Relaxed structures from a DFT study of these cases:
- a 2-atom Ir cluster on monolayer 1T-PtSe2
- a single Ir adatom on monolayer 1T-PtSe2
- a 3-atom Ir cluster on monolayer 1T-PtSe2
- a 4-atom Ir cluster on monolayer 1T-PtSe2
- a 5-atom Ir cluster on monolayer 1T-PtSe2
- a 6-atom Ir cluster on monolayer 1T-PtSe2

They can include metastable forms and reference structures, such as a clean host or a free molecule. Learned potentials proposed many of the starting structures, and made any amorphous part.

A slab (Ir3Pt16Se32, net moment 1 μB), relaxed in r2SCAN+rVV10:
51
Lattice="14.7368 0 0 7.3684 12.7624 0 0 0 21.2" pbc="T T F"
Se 16.567 5.468 1.481
Se 5.667 5.389 1.57
Se 18.416 8.796 1.637
Se 7.411 8.578 1.812
Se 9.271 5.271 1.932
Se 14.738 8.482 1.925
Se 20.25 11.815 1.932
Se 11.035 2.154 2.044
Se 12.929 5.226 1.975
Se 11.098 8.494 1.956
Se 9.218 11.775 2.044
Se 16.495 11.793 2.028
Se 14.8 2.128 2.092
Se 12.883 11.745 2.134
Se 7.213 2.119 2.198
Se 3.638 2.181 2.162
Pt 3.762 6.497 2.687
Pt 16.589 3.575 3.059
Pt 14.846 6.315 3.139
Pt 7.397 6.419 3.1
Pt 20.256 9.614 3.118
Pt 5.414 3.515 3.24
Pt 9.225 9.563 3.249
Pt 16.611 9.584 3.174
Pt 11.027 0.024 3.333
Pt 11.095 6.346 3.27
Pt 12.929 9.52 3.321
Pt 9.169 3.201 3.361
Pt 12.924 3.151 3.394
Pt 22.095 12.759 3.397
Pt 7.332 -0.001 3.518
Pt 11.011 12.739 3.51
Se 5.454 7.378 4.312
Se 16.785 7.252 4.37
Se 9.202 7.422 4.531
Se 18.437 10.595 4.53
Se 7.319 4.394 4.583
Ir 3.583 4.881 4.622
Se 13.004 7.341 4.574
Se 7.324 10.535 4.578
Se 12.865 1.031 4.699
Se 9.217 1.091 4.735
Se 11.048 4.259 4.65
Se 11.05 10.506 4.66
Se 14.809 10.504 4.672
Se 14.753 4.191 4.82
Se 1.744 0.656 5.026
Se 5.46 0.609 5.122
Ir 2.118 2.91 5.509
Ir 4.75 2.775 5.594
Se 3.483 4.298 6.973

A slab (Ir3Pt16Se32, net moment 1 μB), relaxed in PBEsol:
51
Lattice="14.8016 0 0 7.4008 12.8186 0 0 0 21.2933" pbc="T T F"
Se 16.42 5.233 1.79
Se 14.7 2.092 1.885
Se 3.705 2.116 1.975
Se 11.073 2.108 2.006
Se 5.539 5.318 1.973
Se 7.395 8.626 2.034
Se 9.268 11.779 1.983
Se 20.313 11.761 1.997
Se 7.422 2.144 2.12
Se 9.289 5.302 2.1
Se 12.952 5.367 2.061
Se 11.125 8.513 2.122
Se 14.863 8.531 2.142
Se 18.558 8.596 2.097
Se 12.982 11.72 2.089
Se 16.635 11.715 2.115
Pt 18.325 6.296 3.03
Pt 16.565 3.155 3.19
Pt 3.704 0.001 3.315
Pt 11.092 0.005 3.342
Pt 14.788 0.012 3.258
Pt 5.516 3.205 3.322
Pt 12.92 3.19 3.273
Pt 7.372 6.438 3.284
Pt 9.266 9.658 3.337
Pt 9.266 3.186 3.415
Pt 14.817 6.347 3.353
Pt 11.127 6.384 3.437
Pt 12.984 9.594 3.406
Pt 16.708 9.607 3.449
Pt 20.394 9.693 3.417
Pt 14.806 12.809 3.401
Se 3.59 4.286 4.487
Se 1.824 1.081 4.553
Se 5.523 1.076 4.648
Se 12.96 1.079 4.583
Se 14.786 4.19 4.572
Se 11.111 10.704 4.646
Se 9.265 1.055 4.694
Se 11.136 4.225 4.686
Se 7.262 4.355 4.695
Se 16.802 7.394 4.703
Se 9.18 7.525 4.659
Se 13.003 7.451 4.711
Se 14.818 10.674 4.714
Se 18.537 10.729 4.707
Se 7.471 10.778 4.652
Se 5.901 7.725 4.903
Ir 4.16 6.375 5.592
Ir 7.622 7.335 6.423
Ir 6.204 5.392 6.554

A slab (Ir3Pt16Se32, net moment 1 μB), relaxed in rev-vdW-DF2:
51
Lattice="14.8747 0 0 7.4374 12.8819 0 0 0 21.3984" pbc="T T F"
Se 16.516 5.266 1.775
Se 14.774 2.1 1.858
Se 3.728 2.124 1.961
Se 11.139 2.11 1.974
Se 5.558 5.35 1.983
Se 13.021 5.388 2.026
Se 7.433 8.664 2.029
Se 9.318 11.835 1.969
Se 20.413 11.822 1.975
Se 7.454 2.155 2.105
Se 9.325 5.332 2.08
Se 11.174 8.559 2.103
Se 14.935 8.577 2.117
Se 18.647 8.624 2.097
Se 13.044 11.78 2.073
Se 16.717 11.773 2.098
Pt 18.414 6.32 3.087
Pt 16.648 3.17 3.197
Pt 3.723 0.001 3.336
Pt 14.863 0.014 3.267
Pt 5.544 3.22 3.349
Pt 12.986 3.204 3.28
Pt 7.409 6.472 3.321
Pt 11.147 0.005 3.355
Pt 9.315 3.201 3.418
Pt 11.185 6.412 3.437
Pt 14.891 6.379 3.354
Pt 13.046 9.642 3.417
Pt 9.311 9.705 3.361
Pt 20.494 9.746 3.429
Pt 14.879 12.872 3.417
Pt 16.788 9.654 3.465
Se 1.831 1.09 4.597
Se 13.026 1.085 4.622
Se 14.86 4.213 4.607
Se 3.602 4.288 4.559
Se 5.553 1.08 4.7
Se 9.313 1.065 4.735
Se 11.192 4.245 4.721
Se 13.067 7.482 4.745
Se 9.236 7.558 4.72
Se 7.504 10.842 4.699
Se 11.168 10.754 4.697
Se 7.3 4.374 4.757
Se 16.863 7.439 4.774
Se 14.889 10.725 4.76
Se 18.627 10.784 4.753
Se 5.934 7.78 4.965
Ir 4.192 6.408 5.664
Ir 7.662 7.398 6.513
Ir 6.251 5.428 6.644

A slab (Ir3Pt16Se32, net moment 3 μB), relaxed in PBEsol:
51
Lattice="14.8016 0 0 7.4008 12.8186 0 0 0 21.2933" pbc="T T F"
Se 14.865 8.583 1.86
Se 7.418 2.172 2.002
Se 16.807 5.226 1.957
Se 5.589 5.338 2.004
Se 9.209 5.317 2.018
Se 12.877 5.297 1.988
Se 11.026 8.502 1.987
Se 12.929 11.948 1.953
Se 3.699 2.135 2.058
Se 11.114 2.121 2.094
Se 14.806 2.142 2.129
Se 18.502 8.513 2.092
Se 7.392 8.564 2.093
Se 20.349 11.749 2.119
Se 9.258 11.751 2.128
Se 16.624 11.768 2.09
Pt 14.841 6.401 3.059
Pt 12.962 9.655 3.057
Pt 7.373 0.063 3.341
Pt 5.565 3.213 3.314
Pt 9.247 3.205 3.343
Pt 3.74 6.354 3.343
Pt 7.399 6.406 3.343
Pt 11.063 6.387 3.33
Pt 16.616 9.593 3.347
Pt 3.712 0.037 3.391
Pt 1.888 3.196 3.391
Pt 12.935 3.222 3.395
Pt 9.258 9.59 3.394
Pt 20.339 9.603 3.398
Pt 7.399 12.817 3.42
Pt 18.487 12.813 3.398
Se 13.003 7.503 4.494
Se 7.398 4.271 4.628
Se 16.614 7.384 4.619
Se 14.703 10.697 4.614
Se 1.851 1.068 4.724
Se 5.556 1.117 4.659
Se 9.23 1.085 4.672
Se 12.937 1.075 4.698
Se 3.745 4.253 4.66
Se 11.078 4.282 4.663
Se 14.817 4.349 4.678
Se 5.554 7.451 4.673
Se 9.248 7.452 4.663
Se 7.4 10.666 4.698
Se 11.177 10.655 4.673
Se 18.458 10.657 4.676
Ir 14.732 6.53 5.842
Ir 13.026 9.486 5.837
Ir 14.016 8.091 7.453

A slab (Ir3Pt16Se32, net moment 3 μB), relaxed in rev-vdW-DF2:
51
Lattice="14.8747 0 0 7.4374 12.8819 0 0 0 21.3984" pbc="T T F"
Se 16.884 5.257 1.945
Se 14.929 8.619 1.866
Se 12.994 11.998 1.941
Se 3.717 2.147 2.034
Se 7.456 2.183 1.98
Se 9.246 5.338 1.992
Se 12.95 5.329 1.981
Se 5.618 5.366 1.981
Se 11.09 8.549 1.981
Se 11.169 2.132 2.074
Se 14.877 2.153 2.11
Se 7.43 8.606 2.074
Se 18.593 8.552 2.072
Se 9.303 11.807 2.109
Se 16.703 11.826 2.07
Se 20.449 11.806 2.098
Pt 14.916 6.434 3.101
Pt 13.029 9.703 3.099
Pt 5.593 3.229 3.322
Pt 11.112 6.415 3.34
Pt 3.732 0.038 3.4
Pt 7.407 0.063 3.353
Pt 1.898 3.213 3.401
Pt 9.292 3.22 3.354
Pt 12.998 3.239 3.409
Pt 3.757 6.383 3.356
Pt 7.434 6.437 3.355
Pt 9.304 9.637 3.409
Pt 16.696 9.639 3.363
Pt 20.439 9.65 3.409
Pt 18.577 12.876 3.408
Pt 22.31 12.88 3.431
Se 13.064 7.538 4.547
Se 5.583 1.125 4.699
Se 9.275 1.089 4.715
Se 12.999 1.079 4.741
Se 3.766 4.272 4.7
Se 7.434 4.292 4.67
Se 11.13 4.304 4.708
Se 14.894 4.353 4.747
Se 16.715 7.427 4.696
Se 5.581 7.488 4.716
Se 9.293 7.486 4.707
Se 7.434 10.718 4.741
Se 11.221 10.72 4.742
Se 18.548 10.709 4.719
Se 14.79 10.762 4.691
Se 1.861 1.074 4.763
Ir 14.808 6.564 5.92
Ir 13.095 9.535 5.915
Ir 14.098 8.138 7.549

A slab (Ir4Pt16Se32, net moment 2 μB), relaxed in r2SCAN+rVV10:
52
Lattice="14.7368 0 0 7.3684 12.7624 0 0 0 21.2" pbc="T T F"
Se 16.893 5.184 1.729
Se 14.892 8.389 1.782
Se 3.742 2.113 1.94
Se 12.885 5.282 1.895
Se 7.387 2.083 1.994
Se 11.039 2.098 2.02
Se 14.73 2.14 2.017
Se 5.659 5.319 1.98
Se 9.108 5.27 1.964
Se 18.435 8.51 2.033
Se 11.02 8.591 1.982
Se 7.399 8.501 2.097
Se 9.201 11.736 2.096
Se 12.834 11.746 2.06
Se 16.532 11.667 2.061
Se 20.258 11.692 2.062
Pt 14.942 6.228 2.962
Pt 13.09 9.496 3.075
Pt 11.011 6.358 3.203
Pt 1.898 3.217 3.254
Pt 5.559 3.184 3.292
Pt 9.195 3.167 3.327
Pt 12.87 3.21 3.326
Pt 3.77 6.335 3.264
Pt 16.549 9.505 3.32
Pt 7.327 0.003 3.38
Pt 14.715 0.034 3.385
Pt 3.659 0.05 3.415
Pt 7.383 6.365 3.416
Pt 9.233 9.635 3.442
Pt 20.257 9.569 3.39
Pt 18.393 12.744 3.364
Se 3.727 4.244 4.599
Se 11.028 4.3 4.605
Se 16.552 7.328 4.581
Se 12.643 7.516 4.578
Se 5.521 1.106 4.689
Se 9.198 1.058 4.691
Se 12.853 1.093 4.682
Se 1.802 1.173 4.689
Se 7.371 4.218 4.682
Se 14.741 4.292 4.661
Se 5.516 7.432 4.713
Se 14.609 10.629 4.727
Se 18.37 10.61 4.692
Se 7.327 10.665 4.728
Se 9.315 7.506 4.751
Se 10.72 10.946 5.034
Ir 14.458 6.559 5.621
Ir 12.56 9.675 5.761
Ir 11.163 7.586 6.401
Ir 13.408 7.872 7.346

A slab (Ir4Pt16Se32, net moment 2 μB), relaxed in r2SCAN+rVV10:
52
Lattice="14.7368 0 0 7.3684 12.7624 0 0 0 21.2" pbc="T T F"
Se 11.286 8.302 1.804
Se 14.802 8.436 1.899
Se 18.369 8.441 1.913
Se 9.222 11.686 1.917
Se 12.928 11.683 1.938
Se 20.17 11.694 1.938
Se 3.697 2.167 2.016
Se 7.389 2.159 2.049
Se 14.733 2.204 2.015
Se 16.595 5.308 1.988
Se 7.355 8.526 2.011
Se 16.566 11.717 1.981
Se 11.057 2.153 2.099
Se 5.574 5.334 2.058
Se 12.85 5.306 2.082
Se 9.217 5.371 2.128
Pt 9.383 9.506 3.079
Pt 12.953 9.511 3.217
Pt 22.078 12.753 3.223
Pt 3.683 6.371 3.323
Pt 14.753 6.364 3.311
Pt 16.567 9.551 3.257
Pt 20.184 9.562 3.277
Pt 11.06 12.754 3.263
Pt 14.732 12.759 3.323
Pt 1.855 3.207 3.361
Pt 5.54 3.209 3.372
Pt 9.209 3.219 3.414
Pt 12.905 3.215 3.424
Pt 7.352 6.442 3.417
Pt 11.093 6.398 3.426
Pt 18.387 12.748 3.356
Se 1.831 0.949 4.611
Se 5.508 1.046 4.636
Se 16.577 7.448 4.61
Se 11.118 10.617 4.581
Se 14.729 10.606 4.596
Se 18.35 10.615 4.643
Se 12.892 0.959 4.725
Se 9.185 1.057 4.691
Se 3.688 4.263 4.691
Se 7.362 4.285 4.733
Se 14.768 4.268 4.705
Se 5.474 7.489 4.669
Se 12.964 7.473 4.655
Se 9.201 7.627 4.732
Se 7.022 10.807 4.695
Se 11.05 4.261 4.782
Ir 8.995 10.029 5.706
Ir 21.165 12.209 6.474
Ir 8.865 12.464 6.588
Ir 7.786 10.562 7.75

A slab (Ir4Pt16Se32, net moment 2 μB), relaxed in r2SCAN+rVV10:
52
Lattice="14.7368 0 0 7.3684 12.7624 0 0 0 21.2" pbc="T T F"
Se 16.915 5.166 1.719
Se 14.865 8.416 1.802
Se 3.747 2.104 1.947
Se 12.882 5.286 1.902
Se 7.393 2.081 2.006
Se 11.042 2.101 2.033
Se 14.732 2.14 2.02
Se 5.65 5.307 1.971
Se 9.12 5.27 1.972
Se 18.424 8.513 2.032
Se 11.004 8.581 1.971
Se 12.848 11.761 2.049
Se 7.391 8.502 2.083
Se 9.203 11.736 2.087
Se 16.532 11.675 2.073
Se 20.254 11.698 2.063
Pt 14.939 6.231 2.963
Pt 13.05 9.503 3.093
Pt 11.001 6.365 3.206
Pt 1.91 3.203 3.255
Pt 5.56 3.18 3.298
Pt 9.197 3.168 3.34
Pt 12.875 3.215 3.332
Pt 3.771 6.334 3.262
Pt 16.546 9.507 3.337
Pt 3.666 0.045 3.406
Pt 7.33 0.005 3.394
Pt 14.717 0.032 3.386
Pt 7.379 6.363 3.404
Pt 9.223 9.629 3.425
Pt 20.253 9.569 3.383
Pt 18.396 12.748 3.376
Se 3.728 4.243 4.601
Se 11.034 4.305 4.618
Se 14.764 4.314 4.627
Se 16.552 7.321 4.564
Se 12.663 7.527 4.552
Se 5.517 1.105 4.695
Se 9.2 1.06 4.707
Se 12.861 1.096 4.689
Se 1.811 1.157 4.689
Se 7.37 4.224 4.684
Se 5.518 7.433 4.707
Se 9.287 7.513 4.748
Se 14.594 10.617 4.727
Se 18.375 10.609 4.697
Se 7.326 10.659 4.721
Se 10.738 10.916 5.011
Ir 14.469 6.578 5.617
Ir 12.551 9.635 5.792
Ir 11.151 7.533 6.356
Ir 13.361 7.788 7.373

A slab (Ir4Pt16Se32), relaxed in r2SCAN+rVV10:
52
Lattice="14.7368 0 0 7.3684 12.7624 0 0 0 21.2" pbc="T T F"
Se 11.053 1.94 1.721
Se 9.049 5.412 1.721
Se 13.057 5.411 1.722
Se 7.123 1.986 1.903
Se 14.982 1.985 1.903
Se 11.053 8.792 1.903
Se 3.685 2.116 2.055
Se 5.501 5.299 2.12
Se 16.604 5.298 2.12
Se 7.372 8.54 2.12
Se 14.732 8.54 2.12
Se 9.22 11.704 2.055
Se 12.886 11.705 2.055
Se 16.55 11.687 2.12
Se 20.293 11.687 2.12
Se 18.421 8.508 2.159
Pt 9.073 3.111 2.92
Pt 13.033 3.111 2.921
Pt 11.053 6.541 2.921
Pt 3.684 0 3.389
Pt 7.317 -0.001 3.405
Pt 11.053 0.035 3.365
Pt 1.869 3.146 3.405
Pt 5.5 3.146 3.405
Pt 7.399 6.364 3.365
Pt 14.707 6.364 3.365
Pt 9.236 9.618 3.404
Pt 12.869 9.618 3.405
Pt 7.421 12.761 3.404
Pt 3.684 6.369 3.466
Pt 5.537 9.578 3.466
Pt 16.568 9.578 3.466
Se 11.052 4.254 3.818
Se 1.87 1.047 4.747
Se 5.498 1.047 4.748
Se 9.228 1.215 4.654
Se 12.876 1.215 4.654
Se 7.508 4.194 4.654
Se 14.595 4.193 4.654
Se 9.332 7.353 4.654
Se 12.771 7.353 4.654
Se 11.052 10.668 4.747
Se 3.684 4.233 4.783
Se 5.574 7.417 4.769
Se 16.53 7.417 4.769
Se 7.386 10.646 4.783
Se 14.719 10.646 4.783
Se 18.421 10.691 4.77
Ir 9.715 3.482 5.662
Ir 12.383 3.482 5.661
Ir 11.049 5.792 5.661
Ir 11.049 4.252 7.583

A slab (Ir4Pt16Se32, net moment 2 μB), relaxed in r2SCAN+rVV10:
52
Lattice="14.7368 0 0 7.3684 12.7624 0 0 0 21.2" pbc="T T F"
Se 18.382 8.669 1.572
Se 16.574 11.959 1.564
Se 14.655 8.568 1.669
Se 20.352 11.86 1.663
Se 12.866 11.742 1.804
Se 7.329 2.272 1.913
Se 11.112 2.293 1.875
Se 9.205 11.659 1.906
Se 3.71 2.204 2.022
Se 14.786 2.22 2.007
Se 10.983 8.469 1.955
Se 12.971 5.319 2.097
Se 16.615 5.32 2.119
Se 9.15 5.429 2.056
Se 7.254 8.381 2.136
Se 5.456 5.395 2.257
Pt 16.506 9.743 2.835
Pt 11.096 0.085 2.974
Pt 20.156 9.73 3.03
Pt 7.385 0.047 3.079
Pt 18.305 6.76 3.128
Pt 12.87 9.606 3.128
Pt 0.002 0 3.194
Pt 14.814 6.625 3.23
Pt 11.055 12.743 3.22
Pt 9.231 3.231 3.255
Pt 9.154 9.541 3.29
Pt 5.532 3.179 3.432
Pt 12.92 3.199 3.387
Pt 11.072 6.401 3.357
Pt 1.88 3.145 3.451
Pt 7.318 6.324 3.601
Se 9.266 1.024 4.41
Se 14.771 10.635 4.354
Se 18.188 10.665 4.426
Se 12.848 0.961 4.519
Se 7.237 10.636 4.511
Se 11.055 10.623 4.524
Se 1.846 0.92 4.613
Se 5.584 0.941 4.561
Se 12.95 7.543 4.581
Se 7.443 4.112 4.746
Se 11.051 4.257 4.662
Se 9.256 7.48 4.73
Ir 16.582 7.915 4.675
Se 14.758 3.728 5.024
Ir 19.092 8.474 5.016
Se 3.71 3.743 5.057
Ir 15.434 5.859 5.641
Ir 18.138 6.027 5.617
Se 5.81 6.766 5.654
Se 16.686 7.383 7.05

A slab (Ir4Pt16Se32), relaxed in r2SCAN+rVV10:
52
Lattice="14.7368 0 0 7.3684 12.7624 0 0 0 21.2" pbc="T T F"
Se 16.429 5.405 1.674
Se 3.724 1.985 1.798
Se 5.669 5.353 1.799
Se 14.532 2 1.875
Se 18.429 8.752 1.875
Se 11.114 2.107 2.017
Se 16.625 11.657 2.019
Se 20.285 11.686 2.016
Se 7.494 2.055 2.068
Se 12.854 5.306 2.082
Se 7.387 8.514 2.088
Se 11.057 8.506 2.139
Se 14.727 8.551 2.082
Se 9.214 11.68 2.088
Se 9.21 5.295 2.152
Se 12.914 11.71 2.151
Pt 16.495 3.176 2.902
Pt 18.394 6.461 2.902
Pt 5.586 3.157 3.164
Pt 14.754 6.371 3.312
Pt 18.431 12.757 3.346
Pt 3.68 0.029 3.394
Pt 9.265 3.154 3.432
Pt 12.883 3.152 3.378
Pt 7.342 6.371 3.395
Pt 9.207 9.574 3.441
Pt 16.607 9.601 3.379
Pt 20.25 9.608 3.363
Pt 14.796 12.734 3.432
Pt 22.067 12.755 3.364
Pt 11.054 6.371 3.458
Pt 12.904 9.576 3.458
Se 3.62 4.291 4.019
Se 1.817 1.244 4.579
Se 14.884 4.208 4.596
Se 16.693 7.339 4.596
Se 5.356 7.376 4.577
Se 9.273 1.028 4.735
Se 12.881 1.042 4.697
Se 12.953 7.411 4.743
Se 7.354 10.643 4.747
Se 18.433 10.658 4.698
Se 5.445 1.201 4.757
Se 11.084 4.232 4.771
Se 7.202 4.258 4.761
Se 9.177 7.432 4.77
Se 14.771 10.619 4.771
Se 11.046 10.671 4.769
Ir 2.377 3.453 5.816
Ir 3.703 5.771 5.822
Ir 4.478 2.437 6.534
Ir 5.642 4.467 6.534

A slab (Ir4Pt16Se32, net moment 2 μB), relaxed in r2SCAN+rVV10:
52
Lattice="14.7368 0 0 7.3684 12.7624 0 0 0 21.2" pbc="T T F"
Se 7.507 8.442 1.837
Se 11.135 8.436 1.779
Se 12.904 5.305 1.898
Se 14.728 8.44 1.865
Se 9.258 11.75 1.914
Se 12.898 11.744 1.935
Se 14.729 2.121 2.028
Se 3.719 2.179 2.035
Se 16.615 5.316 2.016
Se 9.153 5.368 1.975
Se 16.515 11.693 2.014
Se 7.394 2.148 2.108
Se 11.044 2.123 2.053
Se 5.512 5.384 2.116
Se 18.418 8.55 2.136
Se 20.277 11.616 2.054
Pt 11.071 6.369 3.212
Pt 9.344 9.553 3.164
Pt 12.892 9.553 3.181
Pt 3.706 0.024 3.301
Pt 1.849 3.2 3.349
Pt 12.896 3.199 3.34
Pt 14.718 6.358 3.261
Pt 5.721 9.462 3.297
Pt 16.439 9.554 3.335
Pt 7.405 12.743 3.324
Pt 18.403 12.708 3.328
Pt 5.537 3.234 3.404
Pt 9.224 3.241 3.389
Pt 7.406 6.446 3.355
Pt 18.382 6.415 3.436
Pt 14.706 12.754 3.376
Se 12.878 7.447 4.531
Se 7.573 10.584 4.526
Se 11.104 10.617 4.548
Se 14.727 4.269 4.648
Se 9.308 7.492 4.572
Se 14.589 10.6 4.64
Se 12.904 0.953 4.702
Se 1.862 1.058 4.653
Se 5.508 1.075 4.689
Se 3.661 4.261 4.719
Se 7.389 4.326 4.718
Se 11.084 4.315 4.65
Se 16.477 7.443 4.672
Se 9.23 0.959 4.79
Se 5.427 7.504 4.881
Se 17.929 10.729 4.874
Ir 19.767 9.781 5.807
Ir 17.454 12.296 6.516
Ir 19.905 12.22 6.558
Ir 7.11 10.816 6.759

A slab (Ir4Pt16Se32), relaxed in PBEsol:
52
Lattice="14.8016 0 0 7.4008 12.8186 0 0 0 21.2933" pbc="T T F"
Se 16.474 5.443 1.681
Se 3.742 1.972 1.797
Se 5.713 5.387 1.796
Se 14.563 1.999 1.924
Se 18.501 8.822 1.924
Se 7.563 2.043 2.106
Se 11.161 2.123 2.098
Se 12.906 5.317 2.148
Se 7.411 8.562 2.14
Se 14.8 8.598 2.147
Se 9.242 11.733 2.14
Se 16.693 11.707 2.099
Se 20.36 11.746 2.073
Se 9.261 5.309 2.205
Se 11.107 8.542 2.198
Se 12.984 11.759 2.204
Pt 16.559 3.185 2.855
Pt 18.473 6.499 2.854
Pt 5.621 3.164 3.111
Pt 14.819 6.399 3.332
Pt 3.698 0.031 3.398
Pt 12.94 3.166 3.431
Pt 7.373 6.396 3.398
Pt 16.68 9.644 3.431
Pt 20.337 9.657 3.394
Pt 18.511 12.813 3.387
Pt 22.158 12.81 3.394
Pt 9.31 3.166 3.473
Pt 11.102 6.399 3.489
Pt 9.245 9.617 3.463
Pt 12.961 9.619 3.488
Pt 14.864 12.787 3.473
Se 3.647 4.304 3.922
Se 1.833 1.269 4.532
Se 5.367 7.392 4.531
Se 14.983 4.215 4.56
Se 16.794 7.35 4.559
Se 12.939 1.041 4.715
Se 5.461 1.228 4.708
Se 7.216 4.271 4.708
Se 13.012 7.443 4.74
Se 7.388 10.689 4.745
Se 18.519 10.707 4.715
Se 9.315 1.032 4.753
Se 11.13 4.258 4.788
Se 9.209 7.464 4.756
Se 11.093 10.725 4.756
Se 14.829 10.665 4.788
Ir 2.367 3.495 5.722
Ir 3.706 5.815 5.722
Ir 4.462 2.484 6.44
Ir 5.63 4.508 6.441

A slab (Ir4Pt16Se32), relaxed in rev-vdW-DF2:
52
Lattice="14.8747 0 0 7.4374 12.8819 0 0 0 21.3984" pbc="T T F"
Se 16.57 5.461 1.688
Se 3.759 1.996 1.811
Se 5.729 5.408 1.81
Se 14.652 2.014 1.905
Se 18.596 8.848 1.903
Se 20.468 11.799 2.038
Se 7.583 2.063 2.098
Se 11.222 2.129 2.056
Se 12.968 5.35 2.123
Se 7.452 8.599 2.119
Se 14.867 8.638 2.123
Se 9.294 11.791 2.12
Se 16.783 11.76 2.056
Se 9.302 5.34 2.189
Se 11.162 8.584 2.179
Se 13.042 11.818 2.188
Pt 16.64 3.201 2.909
Pt 18.564 6.53 2.907
Pt 5.646 3.182 3.171
Pt 14.891 6.432 3.344
Pt 3.715 0.031 3.424
Pt 13.002 3.181 3.427
Pt 7.409 6.43 3.423
Pt 16.762 9.693 3.427
Pt 20.44 9.705 3.396
Pt 18.604 12.875 3.38
Pt 22.268 12.871 3.397
Pt 9.358 3.18 3.474
Pt 11.156 6.431 3.501
Pt 9.292 9.665 3.475
Pt 13.024 9.666 3.5
Pt 14.94 12.849 3.474
Se 3.657 4.33 4.008
Se 1.832 1.261 4.598
Se 15.039 4.243 4.621
Se 5.4 7.442 4.595
Se 16.862 7.397 4.62
Se 13 1.046 4.741
Se 18.61 10.762 4.741
Se 9.364 1.035 4.779
Se 5.49 1.222 4.786
Se 7.264 4.297 4.786
Se 11.186 4.274 4.819
Se 9.257 7.502 4.805
Se 13.077 7.48 4.784
Se 7.423 10.743 4.782
Se 14.908 10.719 4.819
Se 11.147 10.775 4.806
Ir 2.389 3.515 5.844
Ir 3.724 5.829 5.845
Ir 5.667 4.525 6.549
Ir 4.489 2.484 6.55

A slab (Ir4Pt16Se32), relaxed in PBEsol:
52
Lattice="14.8016 0 0 7.4008 12.8186 0 0 0 21.2933" pbc="T T F"
Se 11.101 1.926 1.734
Se 9.069 5.446 1.734
Se 13.133 5.446 1.734
Se 7.13 1.98 1.948
Se 15.072 1.98 1.948
Se 11.101 8.858 1.947
Se 3.7 2.118 2.114
Se 9.267 11.76 2.114
Se 12.936 11.76 2.114
Se 5.521 5.315 2.177
Se 16.681 5.315 2.177
Se 18.502 8.546 2.22
Se 7.409 8.585 2.177
Se 14.794 8.584 2.177
Se 16.614 11.738 2.177
Se 20.39 11.738 2.177
Pt 9.102 3.119 2.887
Pt 13.1 3.119 2.887
Pt 11.101 6.581 2.887
Pt 3.7 0 3.424
Pt 11.101 0.034 3.378
Pt 1.879 3.157 3.438
Pt 5.521 3.157 3.438
Pt 7.43 6.392 3.377
Pt 14.772 6.392 3.378
Pt 9.277 9.663 3.437
Pt 12.925 9.663 3.437
Pt 7.457 12.817 3.437
Pt 14.746 12.817 3.438
Pt 3.7 6.396 3.495
Pt 5.562 9.62 3.495
Pt 16.64 9.62 3.495
Se 11.101 4.273 3.725
Se 9.276 1.244 4.615
Se 12.927 1.244 4.615
Se 7.566 4.206 4.615
Se 14.636 4.206 4.615
Se 9.391 7.368 4.615
Se 12.811 7.368 4.615
Se 1.88 1.051 4.757
Se 5.521 1.051 4.757
Se 3.7 4.253 4.787
Se 5.603 7.447 4.762
Se 16.6 7.447 4.762
Se 7.419 10.692 4.786
Se 11.101 10.716 4.757
Se 14.784 10.692 4.786
Se 18.502 10.742 4.762
Ir 9.766 3.502 5.593
Ir 12.435 3.502 5.592
Ir 11.1 5.814 5.592
Ir 11.1 4.273 7.507

A slab (Ir4Pt16Se32), relaxed in rev-vdW-DF2:
52
Lattice="14.8747 0 0 7.4374 12.8819 0 0 0 21.3984" pbc="T T F"
Se 11.156 1.95 1.743
Se 9.127 5.466 1.743
Se 13.185 5.465 1.743
Se 7.18 1.998 1.93
Se 15.132 1.998 1.93
Se 11.156 8.885 1.929
Se 3.719 2.131 2.079
Se 9.311 11.817 2.079
Se 13.002 11.817 2.079
Se 5.551 5.346 2.155
Se 16.761 5.346 2.155
Se 7.442 8.622 2.155
Se 14.87 8.622 2.155
Se 18.593 8.588 2.197
Se 16.702 11.795 2.155
Se 20.485 11.795 2.155
Pt 9.148 3.135 2.939
Pt 13.164 3.135 2.94
Pt 11.156 6.613 2.939
Pt 3.719 0 3.419
Pt 11.156 0.034 3.398
Pt 1.89 3.173 3.439
Pt 5.548 3.173 3.439
Pt 7.467 6.424 3.398
Pt 14.845 6.424 3.398
Pt 9.322 9.712 3.439
Pt 12.99 9.711 3.439
Pt 7.493 12.879 3.439
Pt 14.819 12.879 3.439
Pt 3.719 6.429 3.504
Pt 5.589 9.668 3.504
Pt 16.723 9.668 3.505
Se 11.156 4.294 3.813
Se 9.316 1.232 4.685
Se 12.996 1.232 4.685
Se 7.585 4.231 4.685
Se 14.727 4.231 4.684
Se 9.424 7.418 4.685
Se 12.887 7.418 4.684
Se 1.891 1.055 4.784
Se 5.547 1.055 4.785
Se 3.719 4.271 4.82
Se 5.628 7.486 4.808
Se 16.684 7.486 4.808
Se 7.457 10.746 4.82
Se 14.855 10.746 4.82
Se 11.156 10.771 4.784
Se 18.593 10.792 4.808
Ir 9.809 3.517 5.69
Ir 12.499 3.516 5.689
Ir 11.154 5.846 5.689
Ir 11.155 4.294 7.618
